Relaxed crystal structures

MgZr12Al3 (P4/mmm), relaxed in r2SCAN:
{"group": "P4/mmm", "cell": {"a": 4.404, "c": 17.587}, "sites": [["Mg", "1a", 0, 0, 0], ["Zr", "1c", 0.5, 0.5, 0], ["Zr", "1d", 0.5, 0.5, 0.5], ["Zr", "2h", 0.5, 0.5, 0.2533], ["Zr", "4i", 0, 0.5, 0.1301], ["Zr", "4i", 0, 0.5, 0.3764], ["Al", "1b", 0, 0, 0.5], ["Al", "2g", 0, 0, 0.2517]]}

MgAl7Sb8 (F-43m), relaxed in r2SCAN:
{"group": "F-43m", "cell": {"a": 12.424}, "sites": [["Mg", "4a", 0, 0, 0], ["Al", "4b", 0.5, 0.5, 0.5], ["Al", "24g", 0.0016, 0.25, 0.25], ["Sb", "16e", 0.1278, 0.1278, 0.1278], ["Sb", "16e", 0.6251, 0.6251, 0.6251]]}

MgRu4Al7 (C2), relaxed in r2SCAN:
{"group": "C2", "cell": {"a": 8.927, "b": 8.005, "c": 4.705, "beta": 89.33}, "sites": [["Ru", "2a", 0, 0.995, 0], ["Ru", "2b", 0, 0.5048, 0.5], ["Ru", "4c", 0.2539, 0.2501, 0.2619], ["Mg", "2a", 0, 0.3287, 0], ["Al", "2a", 0, 0.6732, 0], ["Al", "2b", 0, 0.8276, 0.5], ["Al", "2b", 0, 0.1692, 0.5], ["Al", "4c", 0.2499, 0.5792, 0.2454], ["Al", "4c", 0.2473, 0.9251, 0.252]]}

MgCo8Al7 (Pm-3m), relaxed in r2SCAN:
{"group": "Pm-3m", "cell": {"a": 5.678}, "sites": [["Mg", "1a", 0, 0, 0], ["Al", "1b", 0.5, 0.5, 0.5], ["Al", "3c", 0, 0.5, 0.5], ["Al", "3d", 0.5, 0, 0], ["Co", "8g", 0.2539, 0.2539, 0.2539]]}

MgCo8Al7 (Pm-3m), relaxed in revTPSS:
{"group": "Pm-3m", "cell": {"a": 5.674}, "sites": [["Mg", "1a", 0, 0, 0], ["Al", "1b", 0.5, 0.5, 0.5], ["Al", "3c", 0, 0.5, 0.5], ["Al", "3d", 0.5, 0, 0], ["Co", "8g", 0.2541, 0.2541, 0.2541]]}

MgTi7Al8 (I4/mmm), relaxed in r2SCAN:
{"group": "I4/mmm", "cell": {"a": 7.995, "c": 8.179}, "sites": [["Mg", "2a", 0, 0, 0], ["Ti", "2b", 0, 0, 0.5], ["Ti", "4c", 0, 0.5, 0], ["Ti", "8h", 0.2517, 0.2517, 0], ["Al", "16n", 0, 0.2532, 0.2516]]}

MgZr12Al3 (Im-3m), relaxed in r2SCAN:
{"group": "Im-3m", "cell": {"a": 8.798}, "sites": [["Mg", "2a", 0, 0, 0], ["Al", "6b", 0, 0.5, 0.5], ["Zr", "24h", 0, 0.2533, 0.2533]]}

MgZr7Al6 (P-6m2), relaxed in r2SCAN:
{"group": "P-6m2", "cell": {"a": 5.429, "c": 10.746}, "sites": [["Mg", "1c", "1/3", "2/3", 0], ["Zr", "1e", "2/3", "1/3", 0], ["Zr", "1d", "1/3", "2/3", 0.5], ["Zr", "1f", "2/3", "1/3", 0.5], ["Zr", "2g", 0, 0, 0.1194], ["Zr", "2g", 0, 0, 0.378], ["Al", "6n", 0.5019, 0.4981, 0.251]]}

MgZr12Al3 (P-6m2), relaxed in r2SCAN:
{"group": "P-6m2", "cell": {"a": 6.235, "c": 10.177}, "sites": [["Mg", "1c", "1/3", "2/3", 0], ["Al", "1d", "1/3", "2/3", 0.5], ["Al", "2i", "2/3", "1/3", 0.2497], ["Zr", "3j", 0.8275, 0.1725, 0], ["Zr", "3k", 0.8277, 0.1723, 0.5], ["Zr", "6n", 0.1707, 0.8293, 0.2539]]}
